BeCu2SnSe4 (Ama2)

This crystal was modelled from BeCu2SnSe4 (I-4; itself a constructed crystal) by rearranging the Cu and Sn atoms into a pattern of space group Ama2.

How was it computed?
Structure relaxed by r2SCAN in the program VASP. Also run on that structure: the hybrid HSE06 (VASP). Relaxed separately: PBEsol (VASP).

Computing times, on virtual CPUs of a shared Intel Xeon server
Method | k-points | One run
r2SCAN (VASP) | 6×6×5 | not given
r2SCAN (GPAW) | 6×6×5 | 8.3 min on 8 CPUs
PBEsol (VASP) | 6×6×5 | not given
mTASK (VASP) | 6×6×5 | not given
sX-LDA (VASP) | 3×3×3 | not given
HSE06 (VASP) | 6×6×6 | not given
One run is the wall time to compute the 16-atom cell from scratch, at fixed geometry with those k-points, plus any analysis of its bands, orbitals and charges, which differs between methods. HSE06 (VASP) takes its exact exchange from every second k-point along each axis.

HSE06 tends to make a metal's bands too wide and its moments too large, so a GGA is often nearer to measurement. The density of states is a broadened average over interpolated bands, and can be 20% or more from the value at the Fermi level itself.

Where are the atoms?
The crystal is orthorhombic (Ama2). Its primitive cell in extended XYZ format, in Å:
16
Lattice="-2.8238 2.8238 -5.5281 2.8238 -2.8238 -5.5281 -5.5664 -5.5664 0" pbc="T T T"
Be 0.065 -0.065 -5.546
Be -0.025 -5.542 -5.546
Cu 2.714 -2.714 -5.49
Cu -2.673 -2.893 -5.49
Cu -2.763 -5.587 -8.121
Cu 0.02 -2.804 -8.121
Sn 0.02 -2.804 -2.99
Sn -2.763 -5.587 -2.99
Se 1.307 -1.307 -6.795
Se -4.213 -1.353 -6.731
Se -3.934 -4.271 -9.804
Se -1.487 -1.151 -4.276
Se -1.267 -4.3 -6.795
Se -1.394 1.394 -6.731
Se -4.416 -4.079 -4.276
Se -1.296 -1.633 -9.804

What does the calculation predict?
Formation energy (eV/atom): r2SCAN gives −0.410, PBEsol gives −0.325
Volume per atom (Å³): r2SCAN gives 21.72, PBEsol gives 21.22
Density of states within 0.4 eV of E_F (states/eV per atom): r2SCAN gives 0.31, HSE06 gives 0.17, PBEsol gives 0.33

It has no band gap in r2SCAN, and the states at the Fermi level are mainly Cu d and Se p. It has none in HSE06 either.

What is known of its stability?
At 0 K, the machine-learned potential PET-OMat-S finds no imaginary vibration in a supercell of 64 atoms. In r2SCAN another ordering, of space group C2, lies 79 meV/atom lower.